Relaxed structures: Pmmn Cu3Sn(100) on C2/m TaSb2(20-1)

3 cells of Cu3Sn(100) on 3 of TaSb2(20-1), with [011] along [112]; the film is strained by +4.2% and −1.9% in the plane and −0.8% along its normal. The learned potential PET-MAD placed the film on the substrate, for up to three pairs of terminations. DFT then relaxed up to 6 Å on each side of the interface, with the rest of the substrate held and the rest of the film rigid, and the same atoms of each slab alone.

The interface (54 Cu, 36 Sb, 18 Sn and 18 Ta atoms), relaxed in r2SCAN+rVV10:
126
Lattice="1.8359 7.2341 0 -11.0156 0 0 0 0 40.32" pbc="T T F"
Sb -7.349 6.506 7.107
Sb -3.677 6.506 7.107
Sb -0.006 6.506 7.107
Sb -7.348 2.455 7.356
Sb -3.676 2.455 7.356
Sb -0.004 2.455 7.356
Ta -9.186 4.561 8.222
Ta -5.514 4.561 8.222
Ta -1.842 4.561 8.222
Ta -7.347 0.157 9.285
Ta -3.676 0.157 9.285
Ta -0.004 0.157 9.285
Sb -9.185 2.238 9.831
Sb -5.513 2.238 9.831
Sb -1.841 2.238 9.831
Sb -7.346 5.35 10.256
Sb -3.675 5.35 10.256
Sb -0.003 5.35 10.256
Sb -9.18 7.207 12.199
Sb -5.508 7.207 12.199
Sb -1.836 7.207 12.199
Sb -9.18 3.079 12.521
Sb -5.508 3.079 12.521
Sb -1.836 3.079 12.521
Ta -7.344 5.157 13.158
Ta -3.672 5.157 13.158
Ta 0 5.157 13.158
Ta -9.18 0.802 14.305
Ta -5.508 0.802 14.305
Ta -1.836 0.802 14.305
Sb -7.344 2.88 14.943
Sb -3.672 2.88 14.943
Sb 0 2.88 14.943
Sb -9.18 5.986 15.264
Sb -5.508 5.986 15.264
Sb -1.836 5.986 15.264
Sb -9.17 0.645 17.269
Sb -1.837 0.635 17.252
Sb -5.507 0.658 17.257
Sb -7.342 3.718 17.637
Sb -3.67 3.717 17.608
Sb 0.007 3.72 17.632
Ta -9.182 5.818 18.233
Ta -5.494 5.812 18.203
Ta -1.84 5.804 18.197
Ta -0.006 1.431 19.361
Ta -7.333 1.488 19.404
Ta -3.663 1.46 19.352
Sb -1.838 3.507 20.103
Sb -9.223 3.557 20.132
Sb -5.426 3.573 20.119
Sb -3.663 6.687 20.206
Sb -7.312 6.66 20.268
Sb -0.049 6.66 20.264
Cu -3.793 2.929 22.118
Cu -2.946 0.619 22.44
Cu -5.427 0.926 22.375
Cu -8.223 0.529 22.464
Sn -0.08 0.803 22.478
Sn -7.122 2.944 22.482
Cu -9.739 3.275 22.619
Cu -1.193 3.273 22.579
Cu -5.401 4.949 22.574
Cu -7.88 5.592 22.587
Cu 0.109 5.571 22.608
Sn -2.722 5.445 22.68
Cu -5.473 2.295 24.549
Cu -8.498 2.113 24.62
Sn -2.712 2.301 24.595
Cu 0.026 2.413 24.646
Sn -5.083 7.036 24.585
Cu -7.856 7.136 24.6
Cu 0.18 7.09 24.621
Cu -2.37 7.23 24.609
Cu -4.183 4.488 24.685
Cu -6.709 4.706 24.671
Sn -9.403 4.792 24.714
Cu -1.103 4.771 24.697
Cu -8.412 0.647 26.728
Cu -2.914 0.599 26.734
Sn -0.151 0.678 26.746
Cu -5.451 0.785 26.715
Cu -9.646 2.999 26.739
Sn -6.919 3.038 26.742
Cu -4.176 3.027 26.739
Cu -1.149 3.229 26.753
Cu -5.363 5.39 26.753
Sn -2.641 5.48 26.751
Cu 0.125 5.526 26.77
Cu -7.854 5.642 26.761
Sn -2.672 2.288 28.818
Sn -9.403 4.7 28.818
Sn -5.12 7.111 28.818
Cu -8.413 2.159 28.873
Cu -5.444 2.31 28.864
Cu 0.069 2.37 28.861
Cu -4.129 4.571 28.873
Cu -1.16 4.721 28.864
Cu -6.663 4.781 28.861
Cu 0.154 6.982 28.873
Cu -7.892 7.133 28.864
Cu -2.379 7.192 28.861
Cu -5.538 0.762 30.944
Cu -1.254 3.173 30.944
Cu -7.986 5.585 30.944
Cu -8.343 0.628 30.958
Cu -2.917 0.691 30.964
Sn -0.158 0.697 30.974
Cu -4.059 3.039 30.958
Cu -9.649 3.103 30.964
Sn -6.89 3.108 30.974
Cu -5.365 5.514 30.964
Sn -2.606 5.52 30.974
Cu 0.225 5.451 30.958
Cu -8.393 2.139 33.001
Cu -5.385 2.274 32.979
Cu 0.073 2.393 33.005
Cu -4.109 4.551 33.001
Cu -1.101 4.685 32.979
Cu -6.659 4.805 33.005
Cu 0.174 6.962 33.001
Cu -7.833 7.096 32.979
Cu -2.375 7.216 33.005
Sn -2.648 2.277 33.315
Sn -9.379 4.689 33.315
Sn -5.095 7.1 33.315

The strained slab of Pmmn Cu3Sn(100) alone (54 Cu and 18 Sn atoms), relaxed in r2SCAN+rVV10:
72
Lattice="1.8359 7.2341 0 -11.0156 0 0 0 0 25.6" pbc="T T F"
Sn -0.194 0.679 7.282
Sn -6.926 3.091 7.282
Sn -2.642 5.502 7.282
Cu -2.938 0.597 7.592
Cu -8.466 0.7 7.593
Cu -5.473 0.828 7.573
Cu -9.67 3.009 7.592
Cu -4.182 3.111 7.593
Cu -1.19 3.239 7.573
Cu -5.386 5.42 7.592
Cu 0.102 5.522 7.593
Cu -7.921 5.651 7.573
Cu -8.347 2.233 9.647
Sn -2.699 2.309 9.623
Cu 0.051 2.288 9.617
Cu -5.51 2.365 9.618
Cu -4.063 4.645 9.647
Sn -9.431 4.72 9.623
Cu -6.681 4.7 9.617
Cu -1.226 4.777 9.618
Sn -5.147 7.132 9.623
Cu -2.397 7.111 9.617
Cu 0.221 7.056 9.647
Cu -7.958 7.188 9.618
Cu -2.924 0.592 11.73
Cu -8.447 0.68 11.733
Cu -5.428 0.838 11.718
Cu -9.656 3.003 11.73
Cu -4.163 3.091 11.733
Cu -1.144 3.249 11.718
Cu -5.372 5.415 11.73
Cu 0.121 5.503 11.733
Cu -7.876 5.661 11.718
Sn -0.19 0.68 11.789
Sn -6.922 3.092 11.789
Sn -2.638 5.503 11.789
Sn -2.679 2.303 13.816
Sn -9.411 4.714 13.816
Sn -5.127 7.126 13.816
Cu -8.42 2.174 13.872
Cu -5.451 2.324 13.862
Cu 0.062 2.384 13.859
Cu -4.137 4.585 13.872
Cu -1.167 4.736 13.862
Cu -6.67 4.795 13.859
Cu 0.147 6.996 13.872
Cu -7.899 7.147 13.862
Cu -2.386 7.207 13.859
Cu -5.545 0.776 15.942
Cu -1.262 3.188 15.942
Cu -7.993 5.599 15.942
Cu -8.35 0.642 15.956
Cu -2.924 0.706 15.962
Sn -0.165 0.711 15.972
Cu -9.656 3.117 15.962
Sn -6.897 3.123 15.972
Cu -4.066 3.054 15.956
Cu -5.372 5.528 15.962
Sn -2.613 5.534 15.972
Cu 0.218 5.465 15.956
Cu -8.4 2.154 17.999
Cu -5.392 2.288 17.977
Cu 0.065 2.408 18.003
Cu -4.117 4.565 17.999
Cu -1.108 4.7 17.977
Cu -6.666 4.819 18.003
Cu 0.167 6.977 17.999
Cu -7.84 7.111 17.977
Cu -2.382 7.23 18.003
Sn -2.655 2.292 18.313
Sn -9.387 4.703 18.313
Sn -5.103 7.114 18.313
